Relaxed structures: Si0.09375Ge0.90625/Si on Si0.375Ge0.625(001)

Each layer is strained to the substrate's lattice, and an alloy is one quasirandom cell.

A superlattice of the two layers (Ge42Si54), relaxed in r2SCAN:
96
Lattice="7.8743 0 0 0 7.8743 0 0 0 32.9961" pbc="T T T"
Si 0.021 0.005 0.711
Ge 3.914 0.005 0.71
Ge 3.942 3.932 0.684
Ge 7.87 3.932 0.686
Si 1.942 0.002 2.084
Ge 5.933 0.028 2.107
Ge 1.969 3.937 2.107
Ge 5.906 3.909 2.131
Ge 1.964 1.937 3.499
Si 5.909 1.963 3.522
Ge 1.964 5.938 3.499
Ge 5.909 5.911 3.522
Ge 3.96 1.961 4.915
Ge 7.85 1.965 4.92
Ge 0.004 5.909 4.944
Ge 3.932 5.913 4.94
Ge 3.941 0.005 6.367
Ge 7.87 0.005 6.366
Ge 0 3.932 6.361
Ge 3.937 3.932 6.362
Ge 1.968 0.005 7.789
Ge 5.906 0 7.796
Ge 1.964 3.932 7.796
Ge 5.911 3.937 7.803
Ge 1.963 1.965 9.225
Ge 5.912 1.96 9.231
Ge 1.963 5.91 9.223
Ge 5.912 5.915 9.231
Ge 3.933 1.963 10.645
Ge 3.938 5.911 10.65
Ge 0.005 1.937 10.671
Ge 0.001 5.937 10.676
Si 0.022 0.004 12.089
Ge 3.914 0.004 12.089
Ge 3.942 3.933 12.066
Ge 7.87 3.933 12.068
Si 1.942 0.001 13.459
Ge 5.933 0.028 13.481
Ge 1.968 3.937 13.483
Ge 5.906 3.909 13.507
Ge 1.963 1.936 14.873
Si 5.91 1.962 14.896
Ge 1.963 5.939 14.873
Ge 5.91 5.912 14.897
Ge 3.96 1.957 16.289
Ge 7.851 1.963 16.3
Ge 0.004 5.911 16.325
Ge 3.932 5.918 16.315
Si 3.941 0.005 17.691
Si 7.87 0.005 17.693
Si 0.001 3.932 17.682
Si 3.935 3.932 17.67
Si 1.969 0.006 19.01
Si 5.905 0 19.018
Si 1.971 3.931 19.003
Si 5.903 3.937 19.002
Si 1.969 1.97 20.345
Si 5.905 1.972 20.343
Si 1.969 5.904 20.334
Si 5.905 5.903 20.342
Si -0.001 1.97 21.675
Si 3.937 1.97 21.676
Si 0.001 5.904 21.671
Si 3.935 5.905 21.672
Si 0 -0.001 23.005
Si 3.937 -0.001 23.006
Si 0 3.938 23.007
Si 3.936 3.938 23.007
Si 1.969 0 24.339
Si 5.906 -0.001 24.338
Si 1.969 3.937 24.339
Si 5.906 3.938 24.338
Si 1.969 1.969 25.672
Si 5.905 1.969 25.671
Si 1.969 5.905 25.672
Si 5.905 5.905 25.671
Si 0 1.97 27.003
Si 3.937 1.971 27.005
Si 0 5.905 27.002
Si 3.938 5.904 27.004
Si 3.939 3.938 28.344
Si 7.873 3.938 28.338
Si 0.001 7.873 28.332
Si 3.937 7.873 28.334
Si 5.907 -0.001 29.662
Si 1.965 3.939 29.673
Si 5.91 3.938 29.68
Si 1.968 7.872 29.665
Si 1.964 1.964 30.996
Si 5.911 1.958 31.004
Si 1.964 5.91 31.007
Si 5.911 5.916 31.006
Si 0.005 1.94 32.335
Si 3.934 1.962 32.313
Si 3.939 5.912 32.323
Si 7.873 5.933 32.345
